Orthorhombic La3CuPb3 from first principles

This crystal was modelled from La3CuSi3 (Imm2; itself a constructed crystal) by replacing Si by Pb.

How was it computed?
Our DFT code relaxed the cell in r2SCAN, with our DFT code's soft PAW datasets, plane waves to 500 eV, Gaussian smearing of 0.1 eV. A copy was also relaxed with the hybrid HSE06 (our DFT code) and PBEsol (our DFT code).

Computing times, on virtual CPUs of a shared AMD EPYC server
Method | k-points | One run
r2SCAN (our DFT code) | 9×9×9 | 1.9 min on 2 CPUs
PBEsol (our DFT code) | 9×9×9 | 2.4 min on 1 CPU
rMS-RPBEl (VASP) | 9×9×9 | not given
LAK (VASP) | 9×9×9 | not given
HSE06 (our DFT code) | 7×7×7 | 2.5 min on 16 CPUs
HSEsol (our DFT code) | 7×7×7 | 1.6 min on 8 CPUs
One run is the wall time to compute the 7-atom cell from scratch, at fixed geometry with those k-points, plus any analysis of its bands, orbitals and charges, which differs between methods.

HSE06 tends to make a metal's bands too wide and its moments too large, so a GGA is often nearer to measurement. The density of states is a broadened average over interpolated bands, and can be 20% or more from the value at the Fermi level itself.

Where are the atoms?
The crystal is orthorhombic (Imm2). Its primitive cell in POSCAR format:
La3CuPb3
1.0
-4.6007 0 0
0 4.6966 0
2.3004 -2.3483 -10.0018
Pb Cu La
3 1 3
Direct
0.4754 0.4754 0.9507
0.1738 0.1738 0.3477
0.8688 0.3688 0.7376
0.741 0.241 0.482
0.9978 0.9978 0.9955
0.6406 0.6406 0.2812
0.3129 0.8129 0.6259

What is known of its stability?
At 0 K, r2SCAN finds no imaginary vibration at the zone centre, though the machine-learned potential PET-OMat-S finds a vibration that is very soft or unstable.

What does the calculation predict?
Property | Method and value
Formation energy (eV/atom) | r2SCAN gives −0.629, HSE06 gives −0.633, PBEsol gives −0.482
Volume per atom (Å³) | r2SCAN gives 30.87, HSE06 gives 30.76, PBEsol gives 29.68
Bulk modulus (GPa) | HSE06 gives 55, PBEsol gives 58
Density of states at E_F (states/eV per atom) | r2SCAN gives 0.74, HSE06 gives 0.66, PBEsol gives 0.85
Shear modulus (GPa) | HSE06 gives 29, PBEsol gives 25
Debye temperature from elasticity (K) | HSE06 gives 194, PBEsol gives 183

It has no band gap in r2SCAN. It has none in HSE06 or HSEsol either.